Relaxed structures from a DFT study of V on Si's site at the coherent twin boundary on (111) in SiC (F-43m)

They can include metastable forms and reference structures, such as a clean host or a free molecule. Learned potentials proposed many of the starting structures, and made any amorphous part.

A guest at one site (C168Si167V, charge +1), relaxed in r2SCAN:
336
Lattice="9.2414 -5.3355 0 0 10.671 0 0 0 35.2273" pbc="T T T"
C 4.62 -2.667 1.878
C 7.701 -2.666 1.877
C 0 0.001 1.877
C 3.081 0.001 1.877
C 6.161 0.001 1.878
C 1.541 2.669 1.877
C 4.621 2.669 1.878
C 7.701 2.668 1.877
C 0 5.336 1.878
C 3.08 5.336 1.878
C 6.16 5.336 1.877
C 1.541 8.003 1.877
Si 6.16 -3.556 2.494
Si 1.542 -0.89 2.491
Si 4.621 -0.889 2.498
Si 7.701 -0.888 2.498
Si 0 1.781 2.491
Si 3.081 1.779 2.494
Si 6.16 1.779 2.498
Si 1.54 4.448 2.498
Si 4.62 4.447 2.498
Si 7.699 4.446 2.491
Si 0 7.114 2.494
Si 3.081 7.114 2.498
C 6.16 -3.556 4.393
C 1.542 -0.89 4.39
C 4.621 -0.889 4.394
C 7.701 -0.888 4.394
C 0 1.782 4.39
C 3.081 1.78 4.393
C 6.16 1.779 4.394
C 1.54 4.448 4.394
C 4.62 4.446 4.394
C 7.699 4.446 4.39
C 0 7.113 4.393
C 3.081 7.115 4.394
Si 7.703 -4.447 4.991
Si 3.085 -1.78 5.016
Si 6.162 -1.776 5.016
Si 1.539 0.889 4.991
Si 4.622 0.888 5.016
Si 7.699 0.89 5.016
Si 0 3.563 5.016
Si 3.079 3.559 5.016
Si 6.157 3.555 5.016
Si 1.542 6.226 5.016
Si 4.62 6.223 5.016
Si 0 8.895 4.991
C 7.672 -4.429 6.9
C 3.086 -1.781 6.91
C 6.161 -1.776 6.909
C 1.569 0.906 6.9
C 4.622 0.889 6.909
C 7.7 0.889 6.909
C 0 3.564 6.91
C 3.08 3.559 6.909
C 6.156 3.555 6.91
C 1.542 6.225 6.908
C 4.62 6.224 6.909
C 0 8.86 6.9
Si 4.626 -2.67 7.547
V 0 0.001 7.548
Si 6.161 0.001 7.547
Si 4.615 2.665 7.547
Si 0 5.343 7.547
Si 3.08 5.336 7.547
Si 7.703 -2.642 7.554
Si 3.102 -0.013 7.554
Si 1.539 2.694 7.554
Si 7.678 2.657 7.554
Si 6.14 5.322 7.554
Si 1.563 7.992 7.554
C 4.621 -2.667 9.437
C 7.699 -2.662 9.438
C 3.086 0 9.438
C 6.161 0.001 9.436
C 1.542 2.674 9.438
C 4.62 2.668 9.437
C 7.698 2.664 9.438
C 0 5.336 9.437
C 3.081 5.336 9.436
C 6.155 5.335 9.438
C 1.544 7.999 9.438
C 0 0.001 9.453
Si 7.673 -4.43 10.071
Si 3.084 -1.78 10.074
Si 6.156 -1.774 10.072
Si 1.568 0.906 10.071
Si 4.627 0.892 10.072
Si 7.7 0.883 10.072
Si 0 3.562 10.074
Si 3.086 3.562 10.072
Si 6.157 3.555 10.074
Si 1.541 6.219 10.072
Si 4.614 6.228 10.072
Si 0 8.861 10.071
C 7.701 -4.446 11.947
C 1.54 0.89 11.947
C 0 8.893 11.947
C 3.081 -1.778 11.951
C 6.16 -1.777 11.951
C 4.622 0.89 11.951
C 7.701 0.889 11.951
C 0 3.558 11.951
C 3.081 3.558 11.951
C 6.16 3.557 11.951
C 1.541 6.224 11.951
C 4.62 6.225 11.951
Si 6.157 -3.554 12.586
Si 1.542 -0.89 12.584
Si 4.621 -0.888 12.587
Si 7.7 -0.889 12.587
Si 0 1.781 12.584
Si 3.084 1.781 12.586
Si 6.161 1.778 12.587
Si 1.541 4.447 12.587
Si 4.62 4.447 12.587
Si 7.699 4.446 12.584
Si 0 7.11 12.586
Si 3.08 7.114 12.587
C 6.162 -3.557 14.464
C 1.54 -0.889 14.463
C 4.621 -0.889 14.465
C 7.701 -0.889 14.465
C 0 1.779 14.463
C 3.08 1.779 14.464
C 6.161 1.779 14.465
C 1.54 4.447 14.465
C 4.621 4.447 14.465
C 7.702 4.447 14.463
C 0 7.115 14.464
C 3.08 7.114 14.465
Si 4.621 -2.667 15.099
Si 7.701 -2.667 15.099
Si 0 0 15.098
Si 3.08 0 15.099
Si 6.161 0 15.1
Si 1.54 2.668 15.099
Si 4.621 2.668 15.099
Si 7.701 2.668 15.099
Si 0 5.336 15.099
Si 3.08 5.336 15.1
Si 6.161 5.336 15.099
Si 1.54 8.004 15.099
C 4.621 -2.668 16.979
C 7.701 -2.668 16.979
C 0 0 16.978
C 3.08 0 16.979
C 6.161 0 16.98
C 1.54 2.668 16.979
C 4.62 2.668 16.979
C 7.701 2.668 16.979
C 0 5.336 16.979
C 3.081 5.336 16.98
C 6.161 5.336 16.979
C 1.54 8.004 16.979
Si 7.701 -4.446 17.611
Si 3.081 -1.778 17.612
Si 6.161 -1.778 17.612
Si 1.54 0.89 17.611
Si 4.621 0.89 17.612
Si 7.701 0.89 17.612
Si 0 3.558 17.612
Si 3.08 3.557 17.612
Si 6.161 3.557 17.612
Si 1.54 6.225 17.612
Si 4.621 6.225 17.612
Si 0 8.893 17.611
C 7.701 -4.446 19.494
C 3.081 -1.778 19.494
C 6.161 -1.778 19.494
C 1.54 0.89 19.494
C 4.621 0.89 19.494
C 7.701 0.89 19.494
C 0 3.557 19.494
C 3.08 3.557 19.494
C 6.161 3.557 19.494
C 1.54 6.225 19.494
C 4.621 6.225 19.494
C 0 8.893 19.494
Si 6.161 -3.557 20.124
Si 1.54 -0.889 20.124
Si 4.621 -0.889 20.124
Si 7.701 -0.889 20.124
Si 0 1.779 20.124
Si 3.08 1.779 20.124
Si 6.161 1.779 20.124
Si 1.54 4.447 20.124
Si 4.621 4.447 20.124
Si 7.701 4.447 20.124
Si 0 7.115 20.124
Si 3.081 7.114 20.124
C 6.161 -3.557 22.008
C 1.54 -0.889 22.008
C 4.621 -0.889 22.008
C 7.701 -0.889 22.008
C 0 1.779 22.008
C 3.08 1.779 22.008
C 6.161 1.779 22.008
C 1.54 4.447 22.008
C 4.621 4.447 22.008
C 7.701 4.447 22.008
C 0 7.114 22.008
C 3.081 7.114 22.008
Si 4.621 -2.667 22.637
Si 7.701 -2.667 22.637
Si 0 0 22.637
Si 3.08 0 22.637
Si 6.161 0 22.637
Si 1.54 2.668 22.637
Si 4.621 2.668 22.637
Si 7.701 2.668 22.637
Si 0 5.336 22.637
Si 3.08 5.336 22.637
Si 6.161 5.336 22.637
Si 1.54 8.004 22.637
C 4.621 -2.667 24.522
C 7.701 -2.667 24.522
C 0 0 24.522
C 3.08 0 24.522
C 6.161 0 24.522
C 1.54 2.668 24.522
C 4.621 2.668 24.522
C 7.701 2.668 24.522
C 0 5.336 24.522
C 3.08 5.336 24.522
C 6.161 5.336 24.522
C 1.54 8.004 24.522
Si 7.701 -4.446 25.154
Si 3.08 -1.778 25.154
Si 6.161 -1.778 25.154
Si 1.54 0.89 25.154
Si 4.621 0.89 25.154
Si 7.701 0.89 25.154
Si 0 3.557 25.154
Si 3.08 3.557 25.154
Si 6.161 3.557 25.154
Si 1.54 6.225 25.154
Si 4.621 6.225 25.154
Si 0 8.893 25.154
C 7.701 -4.446 27.047
C 3.08 -1.778 27.047
C 6.161 -1.778 27.047
C 1.54 0.89 27.047
C 4.621 0.89 27.047
C 7.701 0.89 27.047
C 0 3.557 27.047
C 3.08 3.557 27.047
C 6.161 3.557 27.047
C 1.54 6.225 27.047
C 4.621 6.225 27.047
C 0 8.893 27.047
Si 4.621 -2.667 27.67
Si 7.701 -2.667 27.67
Si 0 0 27.67
Si 3.08 0 27.67
Si 6.161 0 27.67
Si 1.54 2.668 27.67
Si 4.621 2.668 27.67
Si 7.701 2.668 27.67
Si 0 5.336 27.67
Si 3.08 5.336 27.67
Si 6.161 5.336 27.67
Si 1.54 8.004 27.67
C 4.621 -2.667 29.559
C 7.701 -2.667 29.559
C 0 0 29.559
C 3.08 0 29.559
C 6.161 0 29.559
C 1.54 2.668 29.559
C 4.621 2.668 29.559
C 7.701 2.668 29.559
C 0 5.336 29.559
C 3.08 5.336 29.559
C 6.161 5.336 29.559
C 1.54 8.004 29.559
Si 6.161 -3.556 30.183
Si 1.54 -0.889 30.183
Si 4.621 -0.889 30.183
Si 7.701 -0.889 30.183
Si 0 1.779 30.183
Si 3.08 1.779 30.183
Si 6.161 1.779 30.183
Si 1.54 4.447 30.183
Si 4.621 4.447 30.183
Si 7.701 4.447 30.183
Si 0 7.114 30.183
Si 3.08 7.115 30.183
C 6.161 -3.556 32.074
C 1.54 -0.889 32.074
C 4.621 -0.889 32.074
C 7.701 -0.889 32.074
C 0 1.779 32.074
C 3.08 1.779 32.074
C 6.161 1.779 32.074
C 1.54 4.447 32.074
C 4.621 4.447 32.074
C 7.701 4.447 32.074
C 0 7.114 32.074
C 3.08 7.115 32.074
Si 7.701 -4.446 32.696
Si 3.08 -1.778 32.696
Si 6.161 -1.778 32.696
Si 1.54 0.89 32.696
Si 4.621 0.89 32.696
Si 7.701 0.89 32.696
Si 0 3.558 32.696
Si 3.081 3.558 32.696
Si 6.161 3.558 32.696
Si 1.54 6.225 32.696
Si 4.62 6.225 32.696
Si 0 8.893 32.696
C 7.701 -4.446 34.589
C 3.08 -1.778 34.589
C 6.161 -1.778 34.59
C 1.54 0.89 34.589
C 4.621 0.89 34.59
C 7.701 0.89 34.59
C 0 3.558 34.589
C 3.081 3.558 34.59
C 6.161 3.558 34.589
C 1.54 6.225 34.59
C 4.62 6.225 34.59
C 0 8.893 34.589
Si 4.621 -2.667 35.21
Si 7.701 -2.667 35.209
Si 0 0.001 35.208
Si 3.081 0.001 35.209
Si 6.161 0.001 35.211
Si 1.54 2.669 35.209
Si 4.621 2.668 35.21
Si 7.701 2.668 35.209
Si 0 5.336 35.21
Si 3.08 5.336 35.211
Si 6.16 5.336 35.209
Si 1.54 8.003 35.209

A guest at one site (C168Si167V, charge +1), relaxed in r2SCAN:
336
Lattice="9.2414 -5.3355 0 0 10.671 0 0 0 35.2273" pbc="T T T"
C 4.62 -2.667 1.879
C 7.701 -2.667 1.879
C 0 0 1.879
C 3.08 0 1.879
C 6.161 0.001 1.879
C 1.54 2.668 1.879
C 4.621 2.668 1.879
C 7.701 2.668 1.879
C 0 5.336 1.879
C 3.08 5.336 1.879
C 6.161 5.336 1.879
C 1.54 8.004 1.879
Si 6.161 -3.557 2.499
Si 1.54 -0.889 2.498
Si 4.621 -0.889 2.499
Si 7.701 -0.889 2.499
Si 0 1.779 2.498
Si 3.08 1.779 2.498
Si 6.161 1.779 2.499
Si 1.54 4.447 2.499
Si 4.621 4.447 2.499
Si 7.701 4.447 2.499
Si 0 7.114 2.499
Si 3.08 7.114 2.499
C 6.16 -3.556 4.395
C 1.54 -0.889 4.395
C 4.62 -0.889 4.395
C 7.7 -0.889 4.395
C -0.001 1.779 4.395
C 3.081 1.779 4.395
C 6.161 1.779 4.395
C 1.54 4.447 4.395
C 4.621 4.447 4.395
C 7.701 4.447 4.395
C 0 7.114 4.395
C 3.08 7.114 4.395
Si 7.699 -4.446 5.011
Si 3.081 -1.779 5.011
Si 6.161 -1.778 5.015
Si 9.24 -1.777 5.011
Si 1.54 0.89 5.007
Si 4.622 0.89 5.011
Si 7.701 0.89 5.015
Si 3.081 3.559 5.011
Si 6.161 3.558 5.015
Si 9.24 3.556 5.011
Si 1.54 6.225 5.015
Si 4.62 6.225 5.015
C 7.699 -4.444 6.909
C 6.16 -1.778 6.91
C 9.239 -1.777 6.909
C 1.54 0.89 6.915
C 4.622 0.891 6.909
C 7.701 0.89 6.909
C 3.082 3.558 6.909
C 6.161 3.558 6.91
C 1.54 6.225 6.91
C 4.62 6.225 6.909
C 0 8.89 6.909
C 3.08 8.89 6.909
Si 4.622 -2.669 7.537
Si 7.698 -2.666 7.536
Si 3.089 -0.004 7.515
Si 6.163 0 7.537
Si 9.24 0.003 7.537
Si 1.54 2.678 7.515
Si 4.623 2.67 7.536
Si 7.699 2.666 7.537
Si 3.081 5.338 7.537
Si 6.158 5.335 7.537
Si 9.233 5.331 7.515
Si 1.54 8 7.536
C 7.696 -2.665 9.434
C 3.122 -0.024 9.422
C 6.164 0.001 9.434
C 9.239 0.003 9.434
C 1.54 2.717 9.422
C 4.625 2.671 9.434
C 7.7 2.665 9.434
C 3.082 5.339 9.434
C 6.157 5.336 9.434
C 9.199 5.312 9.422
C 1.54 7.998 9.434
C 4.622 8 9.434
V 1.54 0.89 10.022
Si 7.676 -4.432 10.073
Si 6.155 -1.775 10.066
Si 9.217 -1.764 10.073
Si 4.645 0.904 10.073
Si 7.701 0.89 10.068
Si 3.105 3.572 10.073
Si 6.166 3.56 10.066
Si 1.54 6.219 10.066
Si 4.62 6.225 10.068
Si 0 8.865 10.073
Si 3.08 8.865 10.073
C 6.16 -1.778 11.949
C 9.238 -1.774 11.95
C 1.54 0.89 11.948
C 4.625 0.89 11.95
C 7.701 0.89 11.95
C 3.083 3.561 11.95
C 6.162 3.558 11.949
C 9.239 3.553 11.95
C 1.54 6.224 11.949
C 4.62 6.225 11.95
C 7.696 6.225 11.95
C 3.082 8.888 11.95
Si 6.155 -3.554 12.587
Si 9.219 -3.544 12.582
Si 4.623 -0.89 12.586
Si 7.695 -0.885 12.587
Si 3.102 1.792 12.581
Si 6.167 1.782 12.587
Si 9.24 1.772 12.587
Si 1.54 4.449 12.586
Si 7.698 4.445 12.586
Si 4.626 4.45 12.587
Si 3.081 7.108 12.587
Si 1.54 9.757 12.582
C 6.16 -3.556 14.465
C 1.54 -0.888 14.459
C 4.62 -0.889 14.464
C 7.7 -0.888 14.465
C 0.001 1.778 14.459
C 3.079 1.778 14.459
C 6.161 1.779 14.465
C 1.54 4.446 14.464
C 4.621 4.447 14.465
C 7.701 4.447 14.464
C 0 7.114 14.465
C 3.08 7.114 14.465
Si 4.62 -2.667 15.1
Si 7.698 -2.666 15.099
Si 3.082 -0.001 15.097
Si 6.16 0.001 15.1
Si 1.54 2.67 15.097
Si 4.623 2.67 15.099
Si 7.701 2.668 15.1
Si 0 5.335 15.1
Si 3.08 5.335 15.1
Si 6.161 5.336 15.1
Si 9.24 5.335 15.097
Si 1.54 8 15.099
C 4.621 -2.667 16.979
C 7.702 -2.668 16.978
C 0 0.001 16.976
C 3.08 0.001 16.976
C 6.161 0 16.979
C 1.54 2.667 16.976
C 4.619 2.667 16.978
C 7.701 2.668 16.979
C 0 5.336 16.979
C 3.08 5.336 16.979
C 6.161 5.336 16.979
C 1.54 8.005 16.978
Si 7.701 -4.446 17.612
Si 3.08 -1.778 17.612
Si 6.161 -1.778 17.613
Si 1.54 0.89 17.612
Si 4.62 0.889 17.612
Si 7.701 0.89 17.613
Si 0 3.557 17.612
Si 3.08 3.557 17.612
Si 6.161 3.557 17.613
Si 1.54 6.225 17.613
Si 4.621 6.225 17.613
Si 0 8.893 17.612
C 7.701 -4.446 19.493
C 3.08 -1.778 19.493
C 6.161 -1.778 19.493
C 1.54 0.89 19.492
C 4.62 0.889 19.493
C 7.701 0.89 19.494
C 0 3.557 19.493
C 3.08 3.557 19.493
C 6.16 3.557 19.493
C 1.54 6.226 19.493
C 4.621 6.225 19.494
C 0 8.893 19.493
Si 6.161 -3.557 20.126
Si 1.54 -0.889 20.125
Si 4.621 -0.889 20.126
Si 7.701 -0.889 20.126
Si 0 1.779 20.125
Si 3.08 1.779 20.125
Si 6.161 1.779 20.126
Si 1.54 4.447 20.126
Si 4.62 4.446 20.126
Si 7.701 4.446 20.126
Si 0 7.115 20.126
Si 3.08 7.115 20.126
C 6.161 -3.557 22.008
C 1.54 -0.889 22.008
C 4.621 -0.889 22.008
C 7.701 -0.889 22.008
C 0 1.779 22.008
C 3.08 1.779 22.008
C 6.161 1.779 22.008
C 1.54 4.447 22.008
C 4.62 4.446 22.008
C 7.701 4.447 22.008
C 0 7.114 22.008
C 3.08 7.114 22.008
Si 4.621 -2.667 22.638
Si 7.701 -2.668 22.638
Si 0 0 22.638
Si 3.08 0 22.638
Si 6.161 0 22.638
Si 1.54 2.668 22.638
Si 4.62 2.668 22.638
Si 7.701 2.668 22.638
Si 0 5.336 22.638
Si 3.08 5.336 22.638
Si 6.161 5.336 22.638
Si 1.54 8.004 22.638
C 4.621 -2.667 24.522
C 7.701 -2.667 24.522
C 0 0 24.522
C 3.08 0 24.522
C 6.161 0 24.522
C 1.54 2.668 24.522
C 4.621 2.668 24.522
C 7.701 2.668 24.522
C 0 5.336 24.522
C 3.08 5.336 24.522
C 6.161 5.336 24.522
C 1.54 8.004 24.522
Si 7.701 -4.446 25.156
Si 3.08 -1.778 25.156
Si 6.161 -1.778 25.156
Si 1.54 0.89 25.156
Si 4.621 0.89 25.156
Si 7.701 0.89 25.156
Si 0 3.557 25.156
Si 3.08 3.557 25.156
Si 6.161 3.557 25.156
Si 1.54 6.225 25.156
Si 4.621 6.225 25.156
Si 0 8.893 25.156
C 7.701 -4.446 27.047
C 3.08 -1.778 27.047
C 6.161 -1.778 27.047
C 1.54 0.89 27.047
C 4.621 0.89 27.047
C 7.701 0.89 27.047
C 0 3.557 27.047
C 3.08 3.557 27.047
C 6.161 3.557 27.047
C 1.54 6.225 27.047
C 4.621 6.225 27.047
C 0 8.893 27.047
Si 4.621 -2.667 27.672
Si 7.701 -2.667 27.672
Si 0 0 27.672
Si 3.08 0 27.672
Si 6.161 0 27.672
Si 1.54 2.668 27.672
Si 4.621 2.668 27.672
Si 7.701 2.668 27.672
Si 0 5.336 27.672
Si 3.08 5.336 27.672
Si 6.161 5.336 27.672
Si 1.54 8.004 27.672
C 4.621 -2.667 29.56
C 7.701 -2.667 29.56
C 0 0 29.56
C 3.08 0 29.56
C 6.161 0 29.56
C 1.54 2.668 29.56
C 4.621 2.668 29.56
C 7.701 2.668 29.56
C 0 5.336 29.56
C 3.08 5.336 29.56
C 6.161 5.336 29.56
C 1.54 8.004 29.56
Si 6.161 -3.557 30.186
Si 1.54 -0.889 30.186
Si 4.621 -0.889 30.186
Si 7.701 -0.889 30.186
Si 0 1.779 30.186
Si 3.08 1.779 30.186
Si 6.161 1.779 30.186
Si 1.54 4.447 30.186
Si 4.621 4.447 30.186
Si 7.701 4.447 30.186
Si 0 7.114 30.186
Si 3.08 7.114 30.186
C 6.161 -3.557 32.075
C 1.54 -0.889 32.075
C 4.621 -0.889 32.075
C 7.701 -0.889 32.075
C 0 1.779 32.075
C 3.08 1.779 32.075
C 6.161 1.779 32.075
C 1.54 4.447 32.075
C 4.621 4.447 32.075
C 7.701 4.447 32.075
C 0 7.114 32.075
C 3.08 7.114 32.075
Si 7.701 -4.446 32.699
Si 3.08 -1.778 32.699
Si 6.161 -1.778 32.699
Si 1.54 0.89 32.699
Si 4.621 0.89 32.699
Si 7.701 0.89 32.699
Si 0 3.557 32.699
Si 3.08 3.557 32.699
Si 6.161 3.557 32.699
Si 1.54 6.225 32.699
Si 4.621 6.225 32.699
Si 0 8.893 32.699
C 7.701 -4.446 34.591
C 3.08 -1.778 34.591
C 6.161 -1.778 34.591
C 1.54 0.89 34.591
C 4.621 0.89 34.591
C 7.701 0.89 34.591
C 0 3.558 34.591
C 3.08 3.558 34.591
C 6.161 3.558 34.591
C 1.54 6.225 34.591
C 4.62 6.225 34.591
C 0 8.893 34.591
Si 4.621 -2.667 35.213
Si 7.701 -2.667 35.213
Si 0 0 35.212
Si 3.08 0 35.212
Si 6.161 0 35.213
Si 1.54 2.668 35.212
Si 4.621 2.668 35.213
Si 7.701 2.668 35.213
Si 0 5.336 35.213
Si 3.08 5.336 35.213
Si 6.161 5.336 35.213
Si 1.54 8.004 35.213

A guest at one site (C168Si167V, charge +1), relaxed in r2SCAN:
336
Lattice="9.2414 -5.3355 0 0 10.671 0 0 0 35.2273" pbc="T T T"
C 4.622 -2.668 1.878
C 7.7 -2.667 1.876
C 3.083 -0.001 1.873
C 6.162 0 1.878
C 1.54 2.671 1.873
C 4.622 2.669 1.876
C 7.7 2.668 1.878
C 0 5.337 1.878
C 3.08 5.337 1.878
C 6.16 5.335 1.878
C 9.239 5.334 1.873
C 1.54 8.002 1.876
Si 1.54 -0.887 2.473
Si 4.625 -0.891 2.499
Si 7.703 -0.887 2.501
Si 0.002 1.778 2.473
Si 3.079 1.778 2.473
Si 6.162 1.777 2.501
Si 9.239 1.779 2.501
Si 4.619 4.448 2.501
Si 7.697 4.444 2.499
Si 1.54 4.452 2.499
Si 3.083 7.115 2.501
Si 6.16 7.112 2.501
C 9.214 -3.541 4.383
C 4.626 -0.892 4.393
C 7.702 -0.888 4.394
C 3.108 1.795 4.383
C 6.162 1.777 4.394
C 9.24 1.779 4.394
C 4.62 4.448 4.394
C 7.696 4.443 4.393
C 1.54 4.453 4.393
C 3.082 7.114 4.394
C 6.161 7.113 4.394
C 1.54 9.75 4.383
Si 3.105 -1.789 5.034
Si 6.167 -1.782 5.027
V 1.54 0.89 5.023
Si 4.642 0.874 5.034
Si 7.701 0.89 5.028
Si 9.218 3.547 5.034
Si 0.003 3.583 5.034
Si 3.078 3.583 5.034
Si 6.155 3.554 5.027
Si 1.54 6.232 5.027
Si 4.621 6.225 5.028
Si 7.68 6.209 5.034
C 6.163 -1.779 6.91
C 9.24 -1.774 6.912
C 1.54 0.89 6.942
C 4.625 0.889 6.912
C 7.701 0.89 6.91
C 3.082 3.561 6.912
C 6.16 3.557 6.91
C 9.239 3.554 6.912
C 1.54 6.227 6.91
C 4.621 6.225 6.91
C 7.697 6.225 6.912
C 3.083 8.89 6.912
Si 4.626 -2.671 7.553
Si 7.699 -2.666 7.552
Si 3.104 -0.013 7.555
Si 6.167 -0.002 7.553
Si 1.54 2.696 7.555
Si 4.623 2.669 7.552
Si 7.696 2.664 7.553
Si -0.001 5.343 7.553
Si 3.081 5.343 7.553
Si 6.155 5.333 7.553
Si 9.218 5.322 7.555
Si 1.54 8.001 7.552
C 9.24 -5.336 9.437
C 4.622 -2.668 9.437
C 7.701 -2.667 9.436
C 3.082 0 9.437
C 6.162 0 9.437
C 1.54 2.67 9.437
C 4.621 2.668 9.436
C 7.7 2.668 9.437
C 0 5.337 9.437
C 3.081 5.337 9.437
C 6.16 5.335 9.437
C 1.54 8.004 9.436
Si 7.698 -4.444 10.071
Si 6.161 -1.778 10.071
Si 9.238 -1.776 10.071
Si 1.54 0.89 10.069
Si 4.624 0.891 10.071
Si 7.701 0.89 10.072
Si 3.083 3.56 10.071
Si 6.161 3.557 10.071
Si 1.54 6.225 10.071
Si 4.621 6.225 10.072
Si 0 8.889 10.071
Si 3.081 8.889 10.071
C 7.701 -4.446 11.949
C 3.081 -1.778 11.949
C 6.161 -1.778 11.95
C 1.54 0.89 11.947
C 4.621 0.89 11.949
C 0 3.557 11.949
C 3.08 3.557 11.949
C 6.161 3.557 11.95
C 1.54 6.225 11.95
C 0 8.893 11.949
C 7.701 0.89 11.95
C 4.621 6.225 11.95
Si 6.161 -3.556 12.584
Si 1.54 -0.889 12.583
Si 4.621 -0.889 12.584
Si 7.701 -0.889 12.584
Si 0 1.779 12.583
Si 3.081 1.779 12.583
Si 6.161 1.779 12.584
Si 1.54 4.447 12.584
Si 4.621 4.447 12.584
Si 7.701 4.447 12.584
Si 0 7.114 12.584
Si 3.08 7.114 12.584
C 6.161 -3.557 14.464
C 1.54 -0.889 14.463
C 4.621 -0.889 14.464
C 7.701 -0.889 14.464
C 0 1.779 14.463
C 3.08 1.779 14.463
C 6.161 1.779 14.464
C 1.54 4.447 14.464
C 4.62 4.447 14.464
C 7.701 4.447 14.464
C 0 7.115 14.464
C 3.08 7.115 14.464
Si 4.621 -2.667 15.096
Si 7.701 -2.667 15.096
Si 0 0 15.096
Si 3.08 0 15.096
Si 6.161 0 15.096
Si 1.54 2.668 15.096
Si 4.62 2.668 15.096
Si 7.701 2.668 15.096
Si 0 5.336 15.096
Si 3.08 5.336 15.096
Si 6.161 5.336 15.096
Si 1.54 8.004 15.096
C 4.621 -2.667 16.978
C 7.701 -2.667 16.978
C 0 0 16.978
C 3.08 0 16.978
C 6.161 0 16.978
C 1.54 2.668 16.978
C 4.62 2.668 16.978
C 7.701 2.668 16.978
C 0 5.336 16.978
C 3.08 5.336 16.978
C 6.161 5.336 16.978
C 1.54 8.004 16.978
Si 7.701 -4.446 17.609
Si 3.08 -1.778 17.609
Si 6.161 -1.778 17.609
Si 1.54 0.89 17.609
Si 4.621 0.89 17.609
Si 7.701 0.89 17.609
Si 0 3.557 17.609
Si 3.08 3.557 17.609
Si 6.161 3.557 17.609
Si 1.54 6.225 17.609
Si 4.621 6.225 17.609
Si 0 8.893 17.609
C 7.701 -4.446 19.493
C 3.08 -1.778 19.493
C 6.161 -1.778 19.493
C 1.54 0.89 19.493
C 4.62 0.89 19.493
C 7.701 0.89 19.493
C 0 3.557 19.493
C 3.08 3.557 19.493
C 6.161 3.557 19.493
C 1.54 6.225 19.493
C 4.62 6.225 19.493
C 0 8.893 19.493
Si 6.161 -3.557 20.122
Si 1.54 -0.889 20.122
Si 4.62 -0.889 20.122
Si 7.701 -0.889 20.122
Si 0 1.779 20.122
Si 3.08 1.779 20.122
Si 6.161 1.779 20.122
Si 1.54 4.447 20.122
Si 4.62 4.447 20.122
Si 7.701 4.447 20.122
Si 0 7.114 20.122
Si 3.08 7.114 20.122
C 6.161 -3.557 22.008
C 1.54 -0.889 22.008
C 4.62 -0.889 22.008
C 7.701 -0.889 22.008
C 0 1.779 22.008
C 3.08 1.779 22.008
C 6.161 1.779 22.008
C 1.54 4.447 22.008
C 4.62 4.447 22.008
C 7.701 4.447 22.008
C 0 7.114 22.008
C 3.08 7.114 22.008
Si 4.62 -2.667 22.634
Si 7.701 -2.667 22.634
Si 0 0 22.634
Si 3.08 0 22.634
Si 6.161 0 22.634
Si 1.54 2.668 22.634
Si 4.62 2.668 22.634
Si 7.701 2.668 22.634
Si 0 5.336 22.634
Si 3.08 5.336 22.634
Si 6.161 5.336 22.634
Si 1.54 8.004 22.634
C 4.62 -2.667 24.521
C 7.701 -2.667 24.521
C 0 0 24.521
C 3.08 0 24.521
C 6.161 0 24.521
C 1.54 2.668 24.521
C 4.621 2.668 24.521
C 7.701 2.668 24.521
C 0 5.336 24.521
C 3.08 5.336 24.521
C 6.161 5.336 24.521
C 1.54 8.004 24.521
Si 7.701 -4.446 25.151
Si 3.08 -1.778 25.151
Si 6.161 -1.778 25.151
Si 1.54 0.89 25.151
Si 4.62 0.89 25.151
Si 7.701 0.89 25.151
Si 0 3.557 25.151
Si 3.08 3.557 25.151
Si 6.161 3.557 25.151
Si 1.54 6.225 25.151
Si 4.62 6.225 25.151
Si 0 8.893 25.151
C 7.701 -4.446 27.046
C 3.08 -1.778 27.046
C 6.161 -1.778 27.046
C 1.54 0.89 27.046
C 4.621 0.89 27.046
C 7.701 0.89 27.046
C 0 3.557 27.046
C 3.08 3.557 27.046
C 6.161 3.557 27.046
C 1.54 6.225 27.046
C 4.621 6.225 27.046
C 0 8.893 27.046
Si 4.621 -2.667 27.667
Si 7.701 -2.667 27.667
Si 0 0 27.667
Si 3.08 0 27.667
Si 6.161 0 27.667
Si 1.54 2.668 27.667
Si 4.621 2.668 27.667
Si 7.701 2.668 27.667
Si 0 5.336 27.667
Si 3.08 5.336 27.667
Si 6.161 5.336 27.667
Si 1.54 8.004 27.667
C 4.621 -2.667 29.558
C 7.701 -2.667 29.558
C 0 0 29.558
C 3.08 0 29.558
C 6.161 0 29.558
C 1.54 2.668 29.558
C 4.621 2.668 29.558
C 7.701 2.668 29.558
C 0 5.336 29.558
C 3.08 5.336 29.558
C 6.161 5.336 29.558
C 1.54 8.004 29.558
Si 6.161 -3.557 30.18
Si 1.54 -0.889 30.18
Si 4.621 -0.889 30.18
Si 7.701 -0.889 30.18
Si 0 1.779 30.18
Si 3.081 1.779 30.18
Si 6.161 1.779 30.18
Si 1.54 4.447 30.18
Si 4.621 4.447 30.18
Si 7.701 4.447 30.18
Si 0 7.114 30.18
Si 3.08 7.114 30.18
C 6.161 -3.557 32.073
C 1.54 -0.889 32.073
C 4.621 -0.889 32.073
C 7.701 -0.889 32.073
C 0 1.779 32.073
C 3.081 1.779 32.073
C 6.161 1.779 32.073
C 1.54 4.447 32.073
C 4.621 4.447 32.073
C 7.701 4.447 32.073
C 0 7.114 32.073
C 3.08 7.114 32.073
Si 7.701 -4.446 32.693
Si 3.081 -1.779 32.693
Si 6.161 -1.778 32.694
Si 1.54 0.89 32.692
Si 4.621 0.89 32.693
Si 7.701 0.89 32.694
Si 0 3.558 32.693
Si 3.081 3.558 32.693
Si 6.161 3.557 32.694
Si 1.54 6.225 32.694
Si 4.621 6.225 32.694
Si 0 8.892 32.693
C 7.7 -4.446 34.588
C 3.081 -1.779 34.588
C 6.161 -1.778 34.589
C 1.54 0.89 34.588
C 4.622 0.89 34.588
C 7.701 0.89 34.589
C -0.001 3.558 34.588
C 3.081 3.558 34.588
C 6.161 3.558 34.589
C 1.54 6.225 34.589
C 4.621 6.225 34.589
C 0 8.892 34.588
Si 4.621 -2.668 35.21
Si 7.701 -2.667 35.205
Si 3.082 -0.001 35.202
Si 6.162 0 35.21
Si 1.54 2.67 35.202
Si 4.621 2.668 35.205
Si 7.701 2.667 35.21
Si 0 5.337 35.21
Si 3.081 5.337 35.21
Si 6.16 5.336 35.21
Si 9.24 5.335 35.202
Si 1.54 8.003 35.205
